Relaxed structures: Pbcn W2C(010) on Pm-3n V3Si(110)

4 cells of W2C(010) on 3 of V3Si(110), with [100] along [001]; the film is strained by −0.7% and −4.6% in the plane and +2.5% along its normal. The learned potential PET-MAD placed the film on the substrate, for up to three pairs of terminations. DFT then relaxed up to 6 Å on each side of the interface, with the rest of the substrate held and the rest of the film rigid, and the same atoms of each slab alone.

The interface (32 C, 24 Si, 72 V and 64 W atoms), relaxed in r2SCAN+rVV10:
192
Lattice="4.6735 0 0 0 19.8278 0 0 0 38.4" pbc="T T F"
Si 2.34 3.369 6.992
Si 0.002 6.536 6.989
Si 2.34 9.979 6.992
Si 0.002 13.146 6.989
Si 2.34 16.588 6.992
Si 0.002 19.755 6.989
V 0.002 4.045 7.538
V 2.338 5.863 7.542
V 0.002 10.654 7.538
V 2.338 12.472 7.542
V 0.002 17.264 7.538
V 2.338 19.081 7.542
V 1.168 1.649 8.447
V 3.507 1.648 8.447
V 1.168 8.259 8.447
V 3.507 8.257 8.447
V 1.168 14.868 8.447
V 3.507 14.867 8.447
V 2.336 4.215 9.29
V 4.673 5.692 9.287
V 2.336 10.825 9.29
V 4.673 12.301 9.287
V 2.336 17.434 9.29
V 4.673 18.91 9.287
Si 2.335 0.012 10.064
Si 4.672 3.287 10.064
Si 2.335 6.622 10.064
Si 4.672 9.896 10.064
Si 2.335 13.231 10.064
Si 4.672 16.506 10.064
V 4.673 0.827 10.884
V 2.337 2.474 10.885
V 4.673 7.436 10.884
V 2.337 9.084 10.885
V 4.673 14.046 10.884
V 2.337 15.693 10.885
V 1.169 4.955 11.716
V 3.507 4.957 11.716
V 1.169 11.565 11.716
V 3.507 11.566 11.716
V 1.169 18.174 11.716
V 3.507 18.175 11.716
V 2.337 0.826 12.531
V 0 2.479 12.531
V 2.337 7.435 12.531
V 0 9.088 12.531
V 2.337 14.045 12.531
V 0 15.697 12.531
Si 0 0 13.357
Si 2.337 3.305 13.357
Si 0 6.609 13.357
Si 2.337 9.914 13.357
Si 0 13.219 13.357
Si 2.337 16.523 13.357
V 4.657 4.124 14.08
V 2.317 5.794 14.075
V 4.662 10.768 14.182
V 2.351 12.384 14.185
V 0.03 17.361 14.238
V 2.34 18.976 14.211
V 3.454 8.247 14.935
V 1.123 8.28 14.933
V 3.474 1.636 14.958
V 1.126 1.675 14.952
V 1.271 14.835 15.085
V 3.6 14.919 15.075
V 2.255 4.133 15.755
V 4.588 5.809 15.754
V 2.289 10.669 15.822
V 4.669 19.07 15.873
V 0.042 12.43 16.021
V 2.455 17.347 16.06
Si 4.573 3.312 16.483
Si 2.233 6.633 16.477
Si 2.346 0.121 16.606
Si 4.658 9.806 16.56
Si 2.398 13.027 16.633
Si 0.174 16.692 16.76
V 2.209 2.611 17.389
V 4.553 7.348 17.431
V 4.573 1.034 17.537
V 2.236 8.931 17.495
V 2.923 15.356 17.551
V 0.664 14.332 17.806
V 1.037 4.978 17.98
V 3.372 4.988 17.987
V 3.347 11.037 18.205
V 1.072 11.481 18.325
V 1.034 18.74 18.287
V 3.494 18.303 18.459
V 2.141 1.213 19.109
V 4.518 3.052 19.119
V 2.042 6.988 19.083
V 4.535 8.807 19.14
V 3.621 13.286 19.055
V 1.545 16.462 19.156
C 2.357 11.673 19.963
W 4.405 5.925 20.249
W 2.103 4.196 20.276
C 3.064 17.245 20.303
W 4.38 0.688 20.399
C 3.165 2.405 20.404
C 3.285 7.711 20.392
W 2.103 9.479 20.357
W 1.58 13.685 20.376
W 4.16 15.572 20.369
W 4.37 11.089 20.627
W 2.032 18.954 20.637
C 0.872 5.025 21.846
W 4.329 3.343 21.927
W 2.08 6.708 21.908
W 4.269 18.111 21.921
W 2.048 1.656 22.006
W 4.331 8.38 22.03
C 0.862 10.016 22.014
C 0.735 14.866 21.97
W 1.939 16.482 21.99
C 0.777 19.82 22.041
W 4.152 13.281 22.146
W 2.057 11.666 22.184
W 2.034 4.202 23.445
W 4.327 5.811 23.446
W 4.28 0.862 23.508
C 0.822 2.528 23.481
C 0.858 7.472 23.473
W 2.051 9.144 23.525
W 4.228 15.729 23.527
C 0.785 17.366 23.506
W 4.322 10.764 23.622
C 0.761 12.463 23.587
W 1.929 14.13 23.598
W 1.998 19.017 23.558
C 3.15 0.055 25.108
W 1.947 1.705 25.086
W 4.354 3.352 25.077
C 3.166 5 25.059
W 1.968 6.643 25.071
W 4.37 8.285 25.089
C 3.146 9.94 25.135
W 1.944 11.608 25.129
C 3.123 14.93 25.124
W 1.921 16.583 25.113
W 4.327 18.215 25.074
W 4.341 13.292 25.15
W 4.349 0.858 26.647
C 3.145 2.524 26.611
W 1.941 4.19 26.648
W 4.349 5.815 26.647
C 3.145 7.481 26.611
W 1.941 9.147 26.648
W 4.349 10.772 26.647
C 3.145 12.438 26.611
W 1.941 14.104 26.648
W 4.349 15.729 26.647
C 3.145 17.395 26.611
W 1.941 19.061 26.648
C 0.808 0.048 28.212
W 2.007 1.712 28.185
W 4.284 3.338 28.184
C 0.808 5.005 28.212
W 2.007 6.669 28.185
W 4.284 8.295 28.184
C 0.808 9.962 28.212
W 2.007 11.626 28.185
W 4.284 13.252 28.184
C 0.808 14.918 28.212
W 2.007 16.583 28.185
W 4.284 18.209 28.184
W 4.277 0.861 29.739
C 0.809 2.525 29.735
W 2.016 4.185 29.736
W 4.277 5.818 29.739
C 0.809 7.482 29.735
W 2.016 9.142 29.736
W 4.277 10.775 29.739
C 0.809 12.439 29.735
W 2.016 14.099 29.736
W 4.277 15.732 29.739
C 0.809 17.396 29.735
W 2.016 19.056 29.736
W 2.118 1.693 31.148
W 4.169 3.353 31.146
W 2.118 6.65 31.148
W 4.169 8.31 31.146
W 2.118 11.607 31.148
W 4.169 13.267 31.146
W 2.118 16.564 31.148
W 4.169 18.224 31.146
C 3.143 0.045 31.454
C 3.143 5.002 31.454
C 3.143 9.959 31.454
C 3.143 14.916 31.454

The strained slab of Pbcn W2C(010) alone (32 C and 64 W atoms), relaxed in r2SCAN+rVV10:
96
Lattice="4.6735 0 0 0 19.8278 0 0 0 25.6" pbc="T T F"
C 2.179 11.553 7.108
C 3.176 2.545 7.312
C 3.116 17.249 7.328
C 3.117 7.668 7.361
W 4.153 0.855 7.614
W 2.144 4.199 7.619
W 4.065 5.914 7.611
W 4.331 11.19 7.635
W 4.109 15.559 7.631
W 2.202 19.007 7.611
W 2.183 9.438 7.655
W 2.19 13.609 7.67
C 0.917 14.812 8.92
C 0.839 0.02 8.978
C 0.773 5.047 8.964
W 1.997 6.705 9.032
C 0.724 10.049 9.011
W 4.284 18.183 9.035
W 2.043 1.689 9.079
W 4.26 3.376 9.091
W 4.265 8.386 9.053
W 2.045 16.493 9.075
W 4.275 13.257 9.226
W 2.058 11.616 9.33
W 4.287 15.727 10.536
W 4.301 0.859 10.559
C 0.82 2.53 10.576
W 1.997 4.208 10.561
W 4.276 5.855 10.556
C 0.81 7.511 10.572
W 2.034 9.156 10.552
C 0.814 17.38 10.57
W 2.023 19.033 10.556
W 4.309 10.771 10.69
C 0.805 12.454 10.72
W 1.991 14.123 10.659
W 1.962 1.701 12.148
W 4.341 3.361 12.144
C 3.155 0.046 12.164
C 3.149 5.015 12.164
W 1.954 6.668 12.155
W 4.351 8.303 12.157
C 3.141 9.948 12.197
W 1.937 11.597 12.249
W 4.358 13.297 12.233
C 3.167 14.944 12.184
W 1.96 16.584 12.154
W 4.354 18.22 12.152
W 4.356 0.865 13.727
C 3.153 2.531 13.691
W 1.949 4.196 13.727
W 4.356 5.822 13.727
C 3.153 7.488 13.691
W 1.949 9.153 13.727
W 4.356 10.779 13.727
C 3.153 12.445 13.691
W 1.949 14.11 13.727
W 4.356 15.736 13.727
C 3.153 17.402 13.691
W 1.949 19.067 13.727
C 0.816 0.054 15.291
W 2.015 1.719 15.264
W 4.291 3.345 15.263
C 0.816 5.011 15.291
W 2.015 6.676 15.264
W 4.291 8.302 15.263
C 0.816 9.968 15.291
W 2.015 11.633 15.264
W 4.291 13.259 15.263
C 0.816 14.925 15.291
W 2.015 16.59 15.264
W 4.291 18.215 15.263
W 4.285 0.867 16.818
C 0.816 2.532 16.814
W 2.023 4.192 16.816
W 4.285 5.824 16.818
C 0.816 7.489 16.814
W 2.023 9.149 16.816
W 4.285 10.781 16.818
C 0.816 12.446 16.814
W 2.023 14.106 16.816
W 4.285 15.738 16.818
C 0.816 17.403 16.814
W 2.023 19.063 16.816
W 2.125 1.699 18.228
W 4.177 3.36 18.225
W 2.125 6.656 18.228
W 4.177 8.317 18.225
W 2.125 11.613 18.228
W 4.177 13.274 18.225
W 2.125 16.57 18.228
W 4.177 18.231 18.225
C 3.151 0.052 18.533
C 3.151 5.009 18.533
C 3.151 9.966 18.533
C 3.151 14.923 18.533

The interface (32 C, 24 Si, 72 V and 64 W atoms), relaxed in r2SCAN+rVV10:
192
Lattice="4.6735 0 0 0 19.8278 0 0 0 38.4" pbc="T T F"
Si 2.34 3.369 6.987
Si 0.002 6.536 6.984
Si 2.34 9.979 6.987
Si 0.002 13.146 6.984
Si 2.34 16.588 6.987
Si 0.002 19.755 6.984
V 0.002 4.045 7.533
V 2.338 5.863 7.537
V 0.002 10.654 7.533
V 2.338 12.472 7.537
V 0.002 17.264 7.533
V 2.338 19.081 7.537
V 1.168 1.649 8.443
V 3.507 1.648 8.442
V 1.168 8.259 8.443
V 3.507 8.257 8.442
V 1.168 14.868 8.443
V 3.507 14.867 8.442
V 2.336 4.215 9.285
V 4.673 5.692 9.282
V 2.336 10.825 9.285
V 4.673 12.301 9.282
V 2.336 17.434 9.285
V 4.673 18.91 9.282
Si 2.335 0.012 10.059
Si 4.672 3.287 10.059
Si 2.335 6.622 10.059
Si 4.672 9.896 10.059
Si 2.335 13.231 10.059
Si 4.672 16.506 10.059
V 4.673 0.827 10.88
V 2.337 2.474 10.88
V 4.673 7.436 10.88
V 2.337 9.084 10.88
V 4.673 14.046 10.88
V 2.337 15.693 10.88
V 1.169 4.955 11.711
V 3.507 4.957 11.711
V 1.169 11.565 11.711
V 3.507 11.566 11.711
V 1.169 18.174 11.711
V 3.507 18.175 11.711
V 2.337 0.826 12.527
V 0 2.479 12.527
V 2.337 7.435 12.527
V 0 9.088 12.527
V 2.337 14.045 12.527
V 0 15.697 12.527
Si 0 0 13.353
Si 2.337 3.305 13.353
Si 0 6.609 13.353
Si 2.337 9.914 13.353
Si 0 13.219 13.353
Si 2.337 16.523 13.353
V 0.015 4.122 14.082
V 2.356 5.792 14.079
V 0.009 10.768 14.181
V 2.326 12.38 14.186
V 4.642 17.362 14.222
V 2.335 18.977 14.211
V 1.225 8.248 14.941
V 3.549 8.282 14.939
V 1.196 1.646 14.951
V 3.54 1.673 14.951
V 3.405 14.83 15.083
V 1.072 14.927 15.064
V 2.417 4.128 15.751
V 0.09 5.807 15.755
V 2.389 10.662 15.824
V 0.005 19.071 15.859
V 4.64 12.451 16.014
V 2.216 17.346 16.05
Si 0.096 3.308 16.491
Si 2.44 6.623 16.476
Si 2.311 0.132 16.605
Si 0.036 9.81 16.57
Si 2.279 13.025 16.637
Si 4.503 16.695 16.733
V 2.45 2.611 17.426
V 0.119 7.336 17.426
V 2.447 8.924 17.485
V 0.074 1.021 17.552
V 1.722 15.35 17.552
V 4.021 14.338 17.788
V 1.304 4.989 18.025
V 3.633 4.972 17.97
V 3.639 18.713 18.225
V 1.342 11.03 18.269
V 3.607 11.5 18.278
V 1.183 18.285 18.496
V 1.097 13.288 19.039
V 2.498 1.128 19.107
V 0.173 3.024 19.112
V 2.593 6.967 19.072
V 0.163 8.808 19.11
V 3.086 16.46 19.097
C 2.53 11.66 20.008
W 2.616 4.152 20.29
W 0.211 5.904 20.282
C 1.653 17.284 20.345
C 1.518 2.391 20.422
C 1.359 7.681 20.405
W 2.598 9.434 20.394
W 0.513 15.604 20.359
W 0.257 0.707 20.505
W 3.047 13.763 20.491
W 0.213 11.089 20.628
W 2.837 18.917 20.683
C 1.444 5.025 21.842
W 0.305 3.323 21.926
W 2.592 6.719 21.899
C 1.699 14.821 21.883
W 2.666 1.685 22.006
W 0.237 8.365 21.991
C 1.409 10.009 22.014
W 2.852 16.459 21.953
W 0.446 18.065 22.005
C 1.517 19.807 22.01
W 0.406 13.293 22.099
W 2.658 11.621 22.18
C 3.848 2.524 23.546
W 2.633 4.189 23.482
W 0.324 5.816 23.482
C 3.789 7.463 23.529
W 0.385 0.858 23.556
W 2.604 9.134 23.571
W 0.361 10.775 23.65
C 3.89 12.438 23.649
W 2.718 14.087 23.606
W 0.471 15.692 23.552
C 3.904 17.346 23.566
W 2.679 18.994 23.6
C 3.838 4.988 25.045
C 3.869 0.031 25.081
W 2.654 1.699 25.087
W 0.381 3.338 25.075
W 2.622 6.638 25.073
W 0.356 8.255 25.084
C 3.833 9.92 25.097
W 2.653 11.603 25.15
W 0.408 13.253 25.139
C 3.895 14.918 25.084
W 2.686 16.565 25.118
W 0.41 18.192 25.085
W 0.315 0.84 26.659
C 1.52 2.51 26.685
W 2.728 4.176 26.661
W 0.315 5.797 26.659
C 1.52 7.467 26.685
W 2.728 9.133 26.661
W 0.315 10.754 26.659
C 1.52 12.424 26.685
W 2.728 14.09 26.661
W 0.315 15.711 26.659
C 1.52 17.381 26.685
W 2.728 19.047 26.661
C 1.522 0.03 28.18
W 2.727 1.708 28.195
W 0.313 3.31 28.196
C 1.522 4.987 28.18
W 2.727 6.665 28.195
W 0.313 8.267 28.196
C 1.522 9.944 28.18
W 2.727 11.622 28.195
W 0.313 13.224 28.196
C 1.522 14.901 28.18
W 2.727 16.578 28.195
W 0.313 18.181 28.196
W 0.42 0.86 29.783
C 3.856 2.507 29.822
W 2.619 4.156 29.787
W 0.42 5.817 29.783
C 3.856 7.463 29.822
W 2.619 9.113 29.787
W 0.42 10.774 29.783
C 3.856 12.421 29.822
W 2.619 14.069 29.787
W 0.42 15.731 29.783
C 3.856 17.377 29.822
W 2.619 19.026 29.787
W 2.578 1.555 31.087
W 0.452 3.463 31.091
W 2.578 6.512 31.087
W 0.452 8.42 31.091
W 2.578 11.469 31.087
W 0.452 13.377 31.091
W 2.578 16.426 31.087
W 0.452 18.334 31.091
C 3.857 0.033 31.476
C 3.857 4.99 31.476
C 3.857 9.947 31.476
C 3.857 14.904 31.476

The strained slab of Pbcn W2C(010) alone (32 C and 64 W atoms), relaxed in r2SCAN+rVV10:
96
Lattice="4.6735 0 0 0 19.8278 0 0 0 25.6" pbc="T T F"
C 2.904 11.396 7.101
C 1.506 2.545 7.398
C 1.495 7.656 7.394
C 1.515 17.328 7.381
W 0.324 11.184 7.627
W 2.867 13.487 7.644
W 0.245 0.999 7.742
W 2.765 4.087 7.74
W 0.257 6.059 7.726
W 2.683 9.29 7.713
W 0.27 15.778 7.739
W 2.755 18.893 7.736
C 1.61 14.782 8.868
C 1.503 0.033 9
W 2.741 1.694 9.006
W 0.263 3.398 8.995
C 1.496 5.061 8.982
W 2.721 6.725 8.954
W 0.198 8.439 8.969
C 1.405 10.042 9.048
W 2.77 16.464 8.956
W 0.269 18.192 8.971
W 0.289 13.25 9.116
W 2.666 11.633 9.3
W 0.388 0.86 10.625
C 3.842 2.546 10.602
W 2.618 4.23 10.61
W 0.371 5.845 10.616
C 3.83 7.517 10.587
W 0.401 15.721 10.603
C 3.829 17.377 10.578
W 2.625 19.058 10.62
W 2.596 9.16 10.666
W 0.355 10.797 10.688
C 3.867 12.48 10.743
W 2.629 14.125 10.65
C 3.838 0.053 12.122
C 3.836 5.024 12.123
C 3.841 14.948 12.126
W 2.643 1.731 12.167
W 0.357 3.35 12.17
W 2.636 6.692 12.164
W 0.351 8.294 12.17
C 3.83 9.958 12.151
W 2.634 11.628 12.232
W 0.368 13.297 12.221
W 2.657 16.617 12.187
W 0.361 18.204 12.159
W 0.294 0.872 13.723
C 1.499 2.542 13.75
W 2.708 4.208 13.725
W 0.294 5.829 13.723
C 1.499 7.499 13.75
W 2.708 9.165 13.725
W 0.294 10.786 13.723
C 1.499 12.456 13.75
W 2.708 14.122 13.725
W 0.294 15.743 13.723
C 1.499 17.413 13.75
W 2.708 19.079 13.725
C 1.501 0.062 15.245
C 1.501 5.019 15.245
C 1.501 9.976 15.245
C 1.501 14.933 15.245
W 2.706 1.74 15.259
W 0.293 3.342 15.26
W 2.706 6.697 15.259
W 0.293 8.299 15.26
W 2.706 11.654 15.259
W 0.293 13.256 15.26
W 2.706 16.611 15.259
W 0.293 18.213 15.26
W 0.4 0.892 16.847
W 0.4 5.849 16.847
W 0.4 10.806 16.847
W 0.4 15.763 16.847
C 3.836 2.539 16.886
W 2.599 4.188 16.851
C 3.836 7.496 16.886
W 2.599 9.145 16.851
C 3.836 12.453 16.886
W 2.599 14.102 16.851
C 3.836 17.409 16.886
W 2.599 19.058 16.851
W 2.558 1.587 18.152
W 0.431 3.495 18.155
W 2.558 6.544 18.152
W 0.431 8.452 18.155
W 2.558 11.501 18.152
W 0.431 13.409 18.155
W 2.558 16.458 18.152
W 0.431 18.366 18.155
C 3.836 0.065 18.541
C 3.836 5.022 18.541
C 3.836 9.979 18.541
C 3.836 14.936 18.541

The interface (32 C, 24 Si, 72 V and 64 W atoms), relaxed in r2SCAN+rVV10:
192
Lattice="4.6735 0 0 0 19.8278 0 0 0 38.4" pbc="T T F"
Si 0.002 6.562 6.688
Si 0.002 13.172 6.688
Si 0.002 19.781 6.688
V 0.003 4.077 7.397
V 2.338 5.958 7.382
V 0.003 10.686 7.397
V 2.338 12.567 7.382
V 0.003 17.295 7.397
V 2.338 19.176 7.382
V 1.148 1.619 8.264
V 3.522 1.623 8.257
V 1.148 8.228 8.264
V 3.522 8.232 8.257
V 1.148 14.837 8.264
V 3.522 14.841 8.257
V 2.335 4.191 8.882
V 2.335 10.801 8.882
V 2.335 17.41 8.882
V 0 5.684 9.007
V 0 12.294 9.007
V 0 18.903 9.007
Si 4.671 3.301 9.843
Si 4.671 9.911 9.843
Si 4.671 16.52 9.843
Si 2.336 6.604 9.852
Si 2.336 13.213 9.852
Si 2.336 19.822 9.852
V 4.673 0.833 10.639
V 2.336 2.51 10.609
V 4.673 7.442 10.639
V 2.336 9.119 10.609
V 4.673 14.052 10.639
V 2.336 15.728 10.609
V 1.167 4.956 11.473
V 3.51 4.958 11.474
V 1.167 11.566 11.473
V 3.51 11.567 11.474
V 1.167 18.175 11.473
V 3.51 18.176 11.474
V 2.337 0.826 12.281
V 0 2.479 12.281
V 2.337 7.435 12.281
V 0 9.088 12.281
V 2.337 14.045 12.281
V 0 15.697 12.281
Si 0 0 13.107
Si 2.337 3.305 13.107
Si 0 6.609 13.107
Si 2.337 9.914 13.107
Si 0 13.219 13.107
Si 2.337 16.523 13.107
V 0 4.131 13.933
V 2.337 5.783 13.933
V 0 10.74 13.933
V 2.337 12.392 13.933
V 0 17.349 13.933
V 2.337 19.002 13.933
V 1.162 14.86 14.698
V 3.503 14.862 14.693
V 1.181 1.626 14.805
V 3.526 1.647 14.796
V 1.147 8.296 14.774
V 3.495 8.281 14.772
V 2.336 17.388 15.533
V 2.333 4.107 15.622
V 4.643 5.772 15.607
V 2.324 10.738 15.614
V 0.003 12.391 15.577
V 0.041 19.038 15.666
Si 4.657 16.527 16.164
Si 2.303 6.606 16.339
Si 2.339 13.2 16.277
Si 2.395 0.073 16.421
Si 4.673 3.26 16.415
Si 4.66 9.963 16.487
V 4.666 14.177 17.105
V 2.332 15.526 17.165
V 4.608 7.481 17.345
V 2.324 9.175 17.263
V 2.392 2.429 17.435
V 0.069 0.8 17.483
V 1.06 5.02 17.969
V 3.43 4.953 18.015
V 2.539 17.953 17.993
V 1.148 11.787 18.079
V 3.553 11.826 18.122
Si 4.599 16.277 18.474
V 2.233 7.41 18.678
V 0.213 2.761 18.9
V 4.658 9.205 19.097
V 2.555 0.643 19.176
V 0.234 18.536 19.347
V 0.211 13.848 19.464
V 2.273 15.53 19.524
Si 2.268 10.238 19.563
C 4.454 4.486 19.805
Si 2.131 5.483 20.074
W 4.531 6.539 20.194
W 2.698 3.053 20.39
C 3.683 19.523 20.634
W 2.388 12.887 20.683
W 0.36 1.2 20.787
C 3.607 9.607 20.829
W 0.158 11.278 20.803
C 3.555 14.589 20.773
W 2.369 17.984 20.832
W 2.311 7.999 21.039
W 0.144 16.244 20.957
W 0.258 3.959 21.888
C 3.753 2.301 22.112
W 2.543 0.622 22.241
C 3.8 7.086 22.25
C 3.609 12.141 22.265
W 0.125 13.788 22.321
W 2.426 15.419 22.344
C 3.57 17.119 22.331
W 0.168 18.744 22.335
W 2.61 5.464 22.409
W 0.125 8.809 22.35
W 2.44 10.478 22.378
W 0.172 1.461 23.77
W 2.555 3.037 23.783
C 1.242 4.628 23.767
C 1.347 19.619 23.837
W 0.135 6.308 23.922
W 2.522 7.969 23.869
C 1.292 9.633 23.902
W 0.098 11.314 23.866
W 2.49 12.947 23.862
C 1.289 14.612 23.897
W 0.095 16.283 23.893
W 2.504 17.943 23.9
C 1.342 2.228 25.344
W 2.537 0.579 25.381
W 0.139 3.869 25.417
W 2.536 5.486 25.358
C 1.335 7.155 25.392
W 0.119 8.829 25.418
W 2.515 10.462 25.401
C 1.311 12.129 25.378
W 0.095 13.783 25.398
W 2.51 15.434 25.41
C 1.305 17.104 25.387
W 0.122 18.791 25.387
W 0.188 1.41 26.953
W 2.448 3.031 26.951
C 3.653 4.7 26.978
W 0.188 6.367 26.953
W 2.448 7.988 26.951
C 3.653 9.657 26.978
W 0.188 11.323 26.953
W 2.448 12.945 26.951
C 3.653 14.614 26.978
W 0.188 16.28 26.953
W 2.448 17.902 26.951
C 3.653 19.571 26.978
W 2.447 0.543 28.488
C 3.655 2.22 28.473
W 0.187 3.898 28.488
W 2.447 5.5 28.488
C 3.655 7.177 28.473
W 0.187 8.855 28.488
W 2.447 10.457 28.488
C 3.655 12.134 28.473
W 0.187 13.812 28.488
W 2.447 15.414 28.488
C 3.655 17.091 28.473
W 0.187 18.769 28.488
W 0.08 1.389 30.079
W 2.554 3.05 30.076
C 1.316 4.697 30.115
W 0.08 6.346 30.079
W 2.554 8.007 30.076
C 1.316 9.654 30.115
W 0.08 11.303 30.079
W 2.554 12.964 30.076
C 1.316 14.611 30.115
W 0.08 16.26 30.079
W 2.554 17.921 30.076
C 1.316 19.568 30.115
W 2.586 0.696 31.383
W 0.038 3.745 31.38
W 2.586 5.653 31.383
W 0.038 8.702 31.38
W 2.586 10.61 31.383
W 0.038 13.659 31.38
W 2.586 15.567 31.383
W 0.038 18.616 31.38
C 1.317 2.224 31.769
C 1.317 7.181 31.769
C 1.317 12.137 31.769
C 1.317 17.095 31.769
